Relaxed structures: F-43m BP(100) on P4/nmm Bi2OS2(001)

8 cells of BP(100) on 5 of Bi2OS2(001), with [001] along [120]; the film is strained by −2.4% and −2.4% in the plane and +1.3% along its normal. The learned potential PET-MAD placed the film on the substrate, for up to three pairs of terminations. DFT then relaxed up to 6 Å on each side of the interface, with the rest of the substrate held and the rest of the film rigid, and the same atoms of each slab alone.

The interface (80 B, 40 Bi, 20 O, 80 P and 40 S atoms), relaxed in r2SCAN+rVV10:
260
Lattice="3.9508 7.9017 0 -7.9017 3.9508 0 0 0 64" pbc="T T F"
S -3.947 1.98 7.401
S 0.004 1.979 7.401
S -3.947 5.93 7.401
S 0.004 5.93 7.401
S -3.947 9.881 7.401
Bi -5.934 3.952 7.744
Bi -1.984 3.952 7.744
Bi 1.967 3.952 7.744
Bi -1.984 7.903 7.744
Bi 1.967 7.903 7.744
S -5.926 3.952 10.23
S -1.975 3.952 10.23
S 1.976 3.952 10.23
S -1.975 7.903 10.23
S 1.976 7.903 10.23
Bi -3.951 1.975 11.564
Bi 0 1.975 11.564
Bi -3.951 5.926 11.564
Bi 0 5.926 11.564
Bi -3.951 9.877 11.564
O 0 0 12.819
O -1.975 1.975 12.819
O -3.951 3.951 12.819
O 0 3.951 12.819
O -5.926 5.926 12.819
O -1.975 5.926 12.819
O 1.975 5.926 12.819
O -3.951 7.902 12.819
O 0 7.902 12.819
O -1.975 9.877 12.819
Bi -5.926 3.951 14.074
Bi -1.975 3.951 14.074
Bi 1.975 3.951 14.074
Bi -1.975 7.902 14.074
Bi 1.975 7.902 14.074
S -3.951 1.975 15.425
S 0 1.975 15.425
S -3.951 5.926 15.425
S 0 5.926 15.425
S -3.951 9.877 15.425
Bi -3.951 1.975 17.929
Bi 0 1.975 17.929
Bi -3.951 5.926 17.929
Bi 0 5.926 17.929
Bi -3.951 9.877 17.929
S -5.926 3.951 18.29
S -1.975 3.951 18.29
S 1.975 3.951 18.29
S -1.975 7.902 18.29
S 1.975 7.902 18.29
S -3.951 1.975 21.268
S 0 1.975 21.268
S -3.951 5.926 21.268
S 0 5.926 21.268
S -3.951 9.877 21.268
Bi -5.926 3.951 21.629
Bi -1.975 3.951 21.629
Bi 1.975 3.951 21.629
Bi -1.975 7.902 21.629
Bi 1.975 7.902 21.629
S -5.926 3.951 24.133
S -1.975 3.951 24.133
S 1.975 3.951 24.133
S -1.975 7.902 24.133
S 1.975 7.902 24.133
Bi -3.951 1.975 25.484
Bi 0 1.975 25.484
Bi -3.951 5.926 25.484
Bi 0 5.926 25.484
Bi -3.951 9.877 25.484
O 0 0 26.739
O -1.975 1.975 26.739
O -3.951 3.951 26.739
O 0 3.951 26.739
O -5.926 5.926 26.739
O -1.975 5.926 26.739
O 1.975 5.926 26.739
O -3.951 7.902 26.739
O 0 7.902 26.739
O -1.975 9.877 26.739
Bi -5.926 3.951 27.994
Bi -1.975 3.951 27.994
Bi 1.975 3.951 27.994
Bi -1.975 7.902 27.994
Bi 1.975 7.902 27.994
S 0.024 1.978 29.307
S -3.935 5.957 29.314
S -3.877 1.99 29.368
S 0.019 5.932 29.524
S -3.782 9.766 29.87
Bi 1.856 5.336 31.35
Bi 0.147 8.29 31.415
Bi 0.371 2.527 31.73
Bi -3.29 5.338 31.681
S -5.665 4.727 32.37
Bi -2.514 9.967 32.362
S -2.901 2.541 32.857
S -0.542 5.693 32.908
S -4.046 7.699 32.993
S 3.301 7.68 33.256
B -3.162 2.226 34.575
B -7.492 4.082 34.618
B -0.896 5.658 34.624
B -4.772 7.607 34.633
P 2.317 5.206 35.476
P -1.609 7.23 35.527
P 1.225 8.456 35.496
P -2.663 10.462 35.472
P 0.25 1.702 35.713
P -4.541 6.065 35.74
P -3.697 3.637 35.759
P -0.595 4.126 35.751
B -4.115 9.784 36.637
B -1.241 0.977 36.736
B -0.175 7.846 36.712
B -5.181 2.943 36.763
B 0.901 4.788 36.779
B -6.103 5.847 36.845
B -3.055 6.776 36.773
B -2.143 3.879 36.868
P 3.261 7.328 37.828
P 0.36 6.345 37.861
P -3.6 8.316 37.851
P -0.7 9.314 37.876
P -1.692 2.382 37.978
P 1.351 3.375 37.989
P -5.65 4.36 37.978
P -2.601 5.363 37.992
B 1.817 6.83 39.034
B -2.152 8.812 39.045
B -3.175 1.885 39.07
B -0.17 2.874 39.087
B -7.134 3.855 39.059
B -4.123 4.856 39.084
B -1.106 5.857 39.069
B -5.062 7.829 39.066
P 0.317 1.391 40.217
P -3.632 3.372 40.219
P -0.649 4.365 40.217
P 2.316 5.358 40.2
P -4.6 6.343 40.218
P -1.637 7.336 40.202
P 1.31 8.304 40.199
P -2.648 10.283 40.202
B -1.151 0.901 41.352
B -5.101 2.877 41.352
B -2.138 3.864 41.352
B 0.825 4.852 41.352
B -6.089 5.84 41.352
B -3.126 6.828 41.352
B -0.163 7.815 41.352
B -4.114 9.791 41.352
P -1.645 2.383 42.499
P 1.319 3.371 42.499
P -5.595 4.358 42.499
P -2.632 5.346 42.499
P 0.331 6.334 42.499
P 3.294 7.321 42.499
P -3.62 8.309 42.499
P -0.657 9.297 42.499
B -3.126 1.889 43.646
B -0.163 2.877 43.646
B -7.077 3.864 43.646
B -4.114 4.852 43.646
B -1.151 5.84 43.646
B 1.812 6.828 43.646
B -5.101 7.815 43.646
B -2.138 8.803 43.646
P 0.331 1.395 44.793
P -3.62 3.371 44.793
P -0.657 4.358 44.793
P 2.306 5.346 44.793
P -4.608 6.334 44.793
P -1.645 7.321 44.793
P 1.319 8.309 44.793
P -2.632 10.284 44.793
B -1.151 0.901 45.94
B -5.101 2.877 45.94
B -2.138 3.864 45.94
B 0.825 4.852 45.94
B -6.089 5.84 45.94
B -3.126 6.828 45.94
B -0.163 7.815 45.94
B -4.114 9.791 45.94
P -1.645 2.383 47.087
P 1.319 3.371 47.087
P -5.595 4.358 47.087
P -2.632 5.346 47.087
P 0.331 6.334 47.087
P 3.294 7.321 47.087
P -3.62 8.309 47.087
P -0.657 9.297 47.087
B -3.126 1.889 48.234
B -0.163 2.877 48.234
B -7.077 3.864 48.234
B -4.114 4.852 48.234
B -1.151 5.84 48.234
B 1.812 6.828 48.234
B -5.101 7.815 48.234
B -2.138 8.803 48.234
P 0.331 1.395 49.381
P -3.62 3.371 49.381
P -0.657 4.358 49.381
P 2.306 5.346 49.381
P -4.608 6.334 49.381
P -1.645 7.321 49.381
P 1.319 8.309 49.381
P -2.632 10.284 49.381
B -1.151 0.901 50.528
B -5.101 2.877 50.528
B -2.138 3.864 50.528
B 0.825 4.852 50.528
B -6.089 5.84 50.528
B -3.126 6.828 50.528
B -0.163 7.815 50.528
B -4.114 9.791 50.528
P -1.645 2.383 51.675
P 1.319 3.371 51.675
P -5.595 4.358 51.675
P -2.632 5.346 51.675
P 0.331 6.334 51.675
P 3.294 7.321 51.675
P -3.62 8.309 51.675
P -0.657 9.297 51.675
B -3.126 1.889 52.822
B -0.163 2.876 52.816
B -7.077 3.865 52.822
B -4.114 4.852 52.816
B -1.151 5.84 52.822
B 1.813 6.827 52.816
B -5.102 7.815 52.822
B -2.138 8.803 52.816
P 0.331 1.397 53.96
P -3.62 3.373 53.96
P -0.655 4.357 53.959
P 2.306 5.348 53.96
P -4.606 6.333 53.959
P -1.645 7.324 53.96
P 1.32 8.308 53.959
P -2.631 10.284 53.959
B -1.149 0.899 55.118
B -5.1 2.875 55.118
B -2.139 3.867 55.118
B 0.826 4.85 55.118
B -6.09 5.843 55.118
B -3.125 6.826 55.118
B -0.163 7.818 55.118
B -4.114 9.794 55.118
P -1.806 2.33 56.314
P 1.484 3.426 56.324
P -5.756 4.305 56.314
P -2.467 5.402 56.324
P 0.17 6.28 56.314
P 3.46 7.377 56.324
P -3.781 8.256 56.314
P -0.491 9.352 56.324
B -0.162 2.881 56.622
B -4.113 4.856 56.622
B 1.813 6.831 56.622
B -2.138 8.807 56.622

The strained slab of F-43m BP(100) alone (80 B and 80 P atoms), relaxed in r2SCAN+rVV10:
160
Lattice="3.9508 7.9017 0 -7.9017 3.9508 0 0 0 34.56" pbc="T T F"
B -3.087 1.876 6.68
B -7.037 3.852 6.679
B -1.111 5.827 6.679
B -5.061 7.802 6.68
P 0.315 1.552 6.861
P -3.636 3.527 6.861
P -0.56 4.178 6.858
P 2.291 5.502 6.861
P -4.512 6.153 6.857
P -1.661 7.478 6.861
P 1.414 8.128 6.857
P -2.536 10.104 6.858
B -1.114 0.897 8.107
B -5.064 2.872 8.107
B -2.1 3.86 8.107
B 0.863 4.847 8.107
B -6.051 5.836 8.107
B -3.089 6.822 8.107
B -0.125 7.811 8.107
B -4.075 9.786 8.107
P -1.607 2.378 9.253
P 1.357 3.366 9.254
P -5.558 4.354 9.253
P -2.594 5.341 9.254
P 0.368 6.329 9.253
P 3.332 7.317 9.253
P -3.583 8.304 9.253
P -0.619 9.293 9.254
B -3.088 1.884 10.401
B -0.125 2.871 10.401
B -7.039 3.859 10.401
B -4.076 4.846 10.4
B -1.113 5.835 10.4
B 1.851 6.822 10.4
B -5.063 7.81 10.401
B -2.1 8.797 10.401
P 0.369 1.39 11.545
P -3.581 3.365 11.545
P -0.618 4.353 11.545
P 2.345 5.341 11.545
P -4.569 6.328 11.545
P -1.606 7.316 11.546
P 1.357 8.304 11.545
P -2.594 10.279 11.545
B -1.112 0.896 12.69
B -5.063 2.871 12.69
B -2.1 3.859 12.69
B 0.863 4.847 12.69
B -6.051 5.835 12.69
B -3.088 6.822 12.69
B -0.124 7.81 12.69
B -4.075 9.785 12.69
P -1.606 2.377 13.837
P 1.357 3.365 13.837
P -5.557 4.353 13.837
P -2.594 5.341 13.837
P 0.369 6.328 13.837
P 3.333 7.316 13.837
P -3.581 8.304 13.837
P -0.618 9.291 13.837
B -3.088 1.884 14.984
B -0.124 2.871 14.984
B -7.038 3.859 14.984
B -4.075 4.847 14.984
B -1.112 5.834 14.984
B 1.851 6.822 14.984
B -5.063 7.81 14.984
B -2.1 8.798 14.984
P 0.369 1.39 16.131
P -3.581 3.365 16.131
P -0.618 4.353 16.131
P 2.345 5.341 16.131
P -4.569 6.328 16.131
P -1.606 7.316 16.131
P 1.357 8.304 16.131
P -2.594 10.279 16.131
B -1.112 0.896 17.278
B -5.063 2.871 17.278
B -2.1 3.859 17.278
B 0.863 4.847 17.278
B -6.051 5.835 17.278
B -3.088 6.822 17.278
B -0.124 7.81 17.278
B -4.075 9.785 17.278
P -1.606 2.377 18.425
P 1.357 3.365 18.425
P -5.557 4.353 18.425
P -2.594 5.341 18.425
P 0.369 6.328 18.425
P 3.333 7.316 18.425
P -3.581 8.304 18.425
P -0.618 9.291 18.425
B -3.088 1.884 19.572
B -0.124 2.871 19.572
B -7.038 3.859 19.572
B -4.075 4.847 19.572
B -1.112 5.834 19.572
B 1.851 6.822 19.572
B -5.063 7.81 19.572
B -2.1 8.798 19.572
P 0.369 1.39 20.719
P -3.581 3.365 20.719
P -0.618 4.353 20.719
P 2.345 5.341 20.719
P -4.569 6.328 20.719
P -1.606 7.316 20.719
P 1.357 8.304 20.719
P -2.594 10.279 20.719
B -1.112 0.896 21.866
B -5.063 2.871 21.866
B -2.1 3.859 21.866
B 0.863 4.847 21.866
B -6.051 5.835 21.866
B -3.088 6.822 21.866
B -0.124 7.81 21.866
B -4.075 9.785 21.866
P -1.606 2.377 23.012
P 1.357 3.365 23.012
P -5.557 4.353 23.012
P -2.594 5.341 23.012
P 0.369 6.328 23.012
P 3.333 7.316 23.012
P -3.581 8.304 23.012
P -0.618 9.291 23.012
B -3.088 1.884 24.16
B -0.124 2.871 24.154
B -7.038 3.859 24.16
B -4.075 4.846 24.154
B -1.112 5.835 24.16
B 1.851 6.822 24.154
B -5.063 7.81 24.16
B -2.1 8.797 24.154
P 0.369 1.392 25.297
P -3.582 3.368 25.297
P -0.617 4.352 25.297
P 2.345 5.343 25.297
P -4.567 6.327 25.297
P -1.606 7.318 25.297
P 1.359 8.303 25.297
P -2.592 10.278 25.297
B -1.111 0.894 26.456
B -5.062 2.87 26.456
B -2.1 3.862 26.455
B 0.865 4.845 26.456
B -6.051 5.838 26.455
B -3.086 6.82 26.456
B -0.125 7.813 26.455
B -4.076 9.788 26.455
P -1.767 2.324 27.652
P 1.523 3.421 27.662
P -5.718 4.3 27.652
P -2.428 5.396 27.662
P 0.208 6.275 27.652
P 3.498 7.372 27.662
P -3.743 8.25 27.652
P -0.453 9.347 27.662
B -0.124 2.875 27.96
B -4.074 4.851 27.96
B 1.852 6.826 27.96
B -2.099 8.801 27.96

The interface (80 B, 40 Bi, 20 O, 80 P and 40 S atoms), relaxed in r2SCAN+rVV10:
260
Lattice="3.9508 7.9017 0 -7.9017 3.9508 0 0 0 64" pbc="T T F"
S -3.947 1.98 6.809
S 0.004 1.979 6.809
S -3.947 5.93 6.809
S 0.004 5.93 6.809
S -3.947 9.881 6.809
Bi -5.934 3.952 7.152
Bi -1.984 3.952 7.152
Bi 1.967 3.952 7.152
Bi -1.984 7.903 7.152
Bi 1.967 7.903 7.152
S -5.926 3.952 9.637
S -1.975 3.952 9.637
S 1.976 3.952 9.637
S -1.975 7.903 9.637
S 1.976 7.903 9.637
Bi -3.951 1.975 10.972
Bi 0 1.975 10.972
Bi -3.951 5.926 10.972
Bi 0 5.926 10.972
Bi -3.951 9.877 10.972
O 0 0 12.227
O -1.975 1.975 12.227
O -3.951 3.951 12.227
O 0 3.951 12.227
O -5.926 5.926 12.227
O -1.975 5.926 12.227
O 1.975 5.926 12.227
O -3.951 7.902 12.227
O 0 7.902 12.227
O -1.975 9.877 12.227
Bi -5.926 3.951 13.482
Bi -1.975 3.951 13.482
Bi 1.975 3.951 13.482
Bi -1.975 7.902 13.482
Bi 1.975 7.902 13.482
S -3.951 1.975 14.833
S 0 1.975 14.833
S -3.951 5.926 14.833
S 0 5.926 14.833
S -3.951 9.877 14.833
Bi -3.951 1.975 17.337
Bi 0 1.975 17.337
Bi -3.951 5.926 17.337
Bi 0 5.926 17.337
Bi -3.951 9.877 17.337
S -5.926 3.951 17.698
S -1.975 3.951 17.698
S 1.975 3.951 17.698
S -1.975 7.902 17.698
S 1.975 7.902 17.698
S -3.951 1.975 20.676
S 0 1.975 20.676
S -3.951 5.926 20.676
S 0 5.926 20.676
S -3.951 9.877 20.676
Bi -5.926 3.951 21.037
Bi -1.975 3.951 21.037
Bi 1.975 3.951 21.037
Bi -1.975 7.902 21.037
Bi 1.975 7.902 21.037
S -5.926 3.951 23.541
S -1.975 3.951 23.541
S 1.975 3.951 23.541
S -1.975 7.902 23.541
S 1.975 7.902 23.541
Bi -3.951 1.975 24.892
Bi 0 1.975 24.892
Bi -3.951 5.926 24.892
Bi 0 5.926 24.892
Bi -3.951 9.877 24.892
O 0 0 26.147
O -1.975 1.975 26.147
O -3.951 3.951 26.147
O 0 3.951 26.147
O -5.926 5.926 26.147
O -1.975 5.926 26.147
O 1.975 5.926 26.147
O -3.951 7.902 26.147
O 0 7.902 26.147
O -1.975 9.877 26.147
Bi -5.926 3.951 27.402
Bi -1.975 3.951 27.402
Bi 1.975 3.951 27.402
Bi -1.975 7.902 27.402
Bi 1.975 7.902 27.402
S 0 1.974 28.702
S -0.027 5.856 28.702
S -3.918 9.939 28.705
S -3.955 2.071 28.867
S -3.942 5.825 28.865
S -1.97 7.893 30.859
S 1.972 7.86 31.05
S -5.914 7.922 31.057
Bi 0.007 1.966 31.198
Bi 0.055 5.946 31.227
Bi -3.993 9.839 31.231
Bi -3.919 6.079 31.368
Bi -0.018 9.707 31.367
S -1.986 3.901 31.927
S -5.901 3.973 31.912
P -1.722 2.587 33.734
P -6.156 5.268 33.734
P -0.124 7.377 33.921
P -3.804 8.38 33.917
B -2.809 2.674 35.302
B -1.022 3.245 35.345
B -6.852 4.601 35.343
B -5.066 5.171 35.3
B -1.089 6.523 35.279
B 1.144 7.278 35.286
B -5.07 8.469 35.286
B -2.834 9.224 35.278
P -3.938 3.923 36.241
P 0.014 1.947 36.333
P -0.995 4.902 36.287
P 1.988 5.898 36.303
P -5.008 6.842 36.286
P -1.962 7.874 36.305
P 1.084 8.905 36.287
P -2.927 10.845 36.285
B -5.37 3.334 37.449
B -2.505 4.512 37.449
B -3.472 7.367 37.434
B -0.452 8.38 37.435
B -1.433 1.415 37.502
B 0.519 5.337 37.46
B -6.442 6.431 37.502
B -4.443 10.409 37.459
P -1.97 2.96 38.572
P -5.905 4.885 38.572
P -2.969 5.927 38.631
P 0.025 6.871 38.573
P -3.948 8.875 38.572
P -0.955 9.82 38.631
P 1 3.916 38.657
P 2.978 7.879 38.657
B -1.461 6.402 39.745
B -2.463 9.345 39.745
B -3.428 2.442 39.751
B -0.499 3.431 39.758
B -7.375 4.413 39.758
B -4.447 5.403 39.752
B 1.486 7.369 39.759
B -5.409 8.377 39.759
P 0.014 1.947 40.897
P -3.937 3.922 40.897
P -0.974 4.91 40.897
P 1.989 5.898 40.897
P -4.925 6.885 40.897
P -1.962 7.873 40.897
P 1.001 8.861 40.897
P -2.949 10.836 40.897
B -1.468 1.453 42.044
B -5.419 3.429 42.044
B -2.456 4.416 42.044
B 0.507 5.404 42.044
B -6.406 6.392 42.044
B -3.443 7.379 42.044
B -0.48 8.367 42.044
B -4.431 10.342 42.044
P -1.962 2.935 43.191
P 1.001 3.922 43.191
P -5.913 4.91 43.191
P -2.949 5.898 43.191
P 0.014 6.885 43.191
P 2.977 7.873 43.191
P -3.937 8.861 43.191
P -0.974 9.849 43.191
B -3.443 2.441 44.338
B -0.48 3.428 44.338
B -7.394 4.416 44.338
B -4.431 5.404 44.338
B -1.468 6.392 44.338
B 1.495 7.379 44.338
B -5.419 8.367 44.338
B -2.456 9.355 44.338
P 0.014 1.947 45.485
P -3.937 3.922 45.485
P -0.974 4.91 45.485
P 1.989 5.898 45.485
P -4.925 6.885 45.485
P -1.962 7.873 45.485
P 1.001 8.861 45.485
P -2.949 10.836 45.485
B -1.468 1.453 46.632
B -5.419 3.429 46.632
B -2.456 4.416 46.632
B 0.507 5.404 46.632
B -6.406 6.392 46.632
B -3.443 7.379 46.632
B -0.48 8.367 46.632
B -4.431 10.342 46.632
P -1.962 2.935 47.779
P 1.001 3.922 47.779
P -5.913 4.91 47.779
P -2.949 5.898 47.779
P 0.014 6.885 47.779
P 2.977 7.873 47.779
P -3.937 8.861 47.779
P -0.974 9.849 47.779
B -3.443 2.441 48.926
B -0.48 3.428 48.926
B -7.394 4.416 48.926
B -4.431 5.404 48.926
B -1.468 6.392 48.926
B 1.495 7.379 48.926
B -5.419 8.367 48.926
B -2.456 9.355 48.926
P 0.014 1.947 50.072
P -3.937 3.922 50.072
P -0.974 4.91 50.072
P 1.989 5.898 50.072
P -4.925 6.885 50.072
P -1.962 7.873 50.072
P 1.001 8.861 50.072
P -2.949 10.836 50.072
B -1.468 1.453 51.219
B -5.419 3.429 51.219
B -2.456 4.416 51.219
B 0.507 5.404 51.219
B -6.406 6.392 51.219
B -3.443 7.379 51.219
B -0.48 8.367 51.219
B -4.431 10.342 51.219
P -1.962 2.935 52.341
P -5.913 4.911 52.341
P 0.013 6.886 52.341
P -3.937 8.861 52.341
P 1.001 3.923 52.389
P -2.95 5.898 52.389
P 2.976 7.874 52.389
P -0.975 9.849 52.389
B -3.4 2.457 53.508
B -0.524 3.415 53.509
B -7.351 4.433 53.508
B -4.475 5.391 53.509
B -1.424 6.408 53.508
B 1.451 7.366 53.509
B -5.375 8.383 53.508
B -2.5 9.341 53.509
P 0.013 1.948 54.678
P -3.938 3.924 54.678
P -0.976 4.913 54.678
P 1.988 5.899 54.678
P -4.927 6.888 54.678
P -1.963 7.875 54.678
P 0.999 8.864 54.678
P -2.952 10.839 54.678
B -1.319 1 55.673
B 1.343 2.898 55.674
B -5.27 2.976 55.673
B -2.608 4.873 55.674
B 0.656 4.951 55.673
B 3.318 6.849 55.674
B -3.295 6.926 55.673
B -0.633 8.824 55.674
P 0.984 3.922 57.174
P -2.967 5.897 57.174
P 2.96 7.873 57.174
P -0.991 9.848 57.174

The strained slab of F-43m BP(100) alone (80 B and 80 P atoms), relaxed in r2SCAN+rVV10:
160
Lattice="3.9508 7.9017 0 -7.9017 3.9508 0 0 0 38.4" pbc="T T F"
P -1.957 2.924 7.468
P -5.906 4.897 7.468
P 0.019 6.873 7.467
P -3.932 8.849 7.468
B -2.969 2.591 9.002
B -0.948 3.266 9.003
B -6.92 4.568 9.002
B -4.899 5.241 9.003
B -0.994 6.543 9.002
B 1.027 7.216 9.002
B -4.945 8.519 9.002
B -2.923 9.192 9.003
P 0.018 1.942 10.015
P -3.933 3.917 10.015
P -0.972 4.904 10.014
P 1.993 5.893 10.015
P -4.923 6.88 10.015
P -1.958 7.868 10.015
P 1.003 8.855 10.015
P -2.947 10.831 10.015
B -1.451 1.407 11.175
B -5.402 3.382 11.176
B -2.466 4.452 11.177
B 0.524 5.357 11.176
B -6.417 6.428 11.177
B -3.427 7.333 11.176
B -0.491 8.403 11.177
B -4.441 10.378 11.177
P -1.959 2.929 12.296
P -5.91 4.905 12.296
P 0.017 6.88 12.297
P -3.934 8.855 12.297
P 1.004 3.918 12.355
P -2.947 5.892 12.355
P 2.98 7.868 12.354
P -0.971 9.843 12.355
B -3.429 2.439 13.468
B -0.488 3.42 13.468
B -7.38 4.415 13.468
B -4.439 5.395 13.468
B -1.454 6.39 13.468
B 1.487 7.37 13.468
B -5.404 8.366 13.468
B -2.464 9.346 13.468
P 0.017 1.942 14.612
P -3.934 3.917 14.612
P -0.971 4.905 14.612
P 1.992 5.892 14.612
P -4.922 6.88 14.612
P -1.959 7.868 14.612
P 1.004 8.856 14.612
P -2.946 10.831 14.612
B -1.465 1.448 15.759
B -5.416 3.423 15.759
B -2.453 4.411 15.759
B 0.511 5.399 15.759
B -6.403 6.386 15.759
B -3.44 7.374 15.759
B -0.477 8.362 15.759
B -4.428 10.337 15.759
P -1.959 2.929 16.906
P 1.004 3.917 16.906
P -5.91 4.905 16.906
P -2.946 5.893 16.906
P 0.017 6.88 16.906
P 2.98 7.868 16.906
P -3.934 8.856 16.906
P -0.971 9.843 16.906
B -3.44 2.436 18.053
B -0.477 3.423 18.053
B -7.391 4.411 18.053
B -4.428 5.399 18.053
B -1.465 6.386 18.053
B 1.498 7.374 18.053
B -5.416 8.362 18.053
B -2.453 9.35 18.053
P 0.017 1.942 19.2
P -3.934 3.917 19.2
P -0.971 4.905 19.2
P 1.992 5.892 19.2
P -4.922 6.88 19.2
P -1.959 7.868 19.2
P 1.004 8.856 19.2
P -2.946 10.831 19.2
B -1.465 1.448 20.347
B -5.416 3.423 20.347
B -2.453 4.411 20.347
B 0.511 5.399 20.347
B -6.403 6.386 20.347
B -3.44 7.374 20.347
B -0.477 8.362 20.347
B -4.428 10.337 20.347
P -1.959 2.929 21.494
P 1.004 3.917 21.494
P -5.91 4.905 21.494
P -2.946 5.893 21.494
P 0.017 6.88 21.494
P 2.98 7.868 21.494
P -3.934 8.856 21.494
P -0.971 9.843 21.494
B -3.44 2.436 22.641
B -0.477 3.423 22.641
B -7.391 4.411 22.641
B -4.428 5.399 22.641
B -1.465 6.386 22.641
B 1.498 7.374 22.641
B -5.416 8.362 22.641
B -2.453 9.35 22.641
P 0.017 1.942 23.788
P -3.934 3.917 23.788
P -0.971 4.905 23.788
P 1.992 5.892 23.788
P -4.922 6.88 23.788
P -1.959 7.868 23.788
P 1.004 8.856 23.788
P -2.946 10.831 23.788
B -1.465 1.448 24.935
B -5.416 3.423 24.935
B -2.453 4.411 24.935
B 0.511 5.399 24.935
B -6.403 6.386 24.935
B -3.44 7.374 24.935
B -0.477 8.362 24.935
B -4.428 10.337 24.935
P -1.959 2.93 26.057
P 1.004 3.918 26.104
P -5.91 4.905 26.057
P -2.947 5.893 26.104
P 0.016 6.881 26.057
P 2.979 7.869 26.104
P -3.934 8.856 26.057
P -0.972 9.844 26.104
B -3.397 2.452 27.223
B -0.521 3.41 27.224
B -7.348 4.427 27.223
B -4.472 5.385 27.224
B -1.421 6.403 27.223
B 1.454 7.361 27.224
B -5.372 8.378 27.223
B -2.497 9.336 27.224
P 0.016 1.943 28.394
P -3.935 3.919 28.394
P -0.973 4.908 28.393
P 1.991 5.894 28.394
P -4.924 6.883 28.393
P -1.96 7.869 28.394
P 1.002 8.858 28.393
P -2.949 10.834 28.393
B -1.316 0.995 29.389
B 1.346 2.893 29.389
B -5.267 2.97 29.389
B -2.605 4.868 29.389
B 0.659 4.946 29.389
B 3.321 6.844 29.389
B -3.292 6.921 29.389
B -0.63 8.819 29.389
P 0.987 3.916 30.89
P -2.964 5.892 30.89
P 2.963 7.867 30.89
P -0.988 9.843 30.89
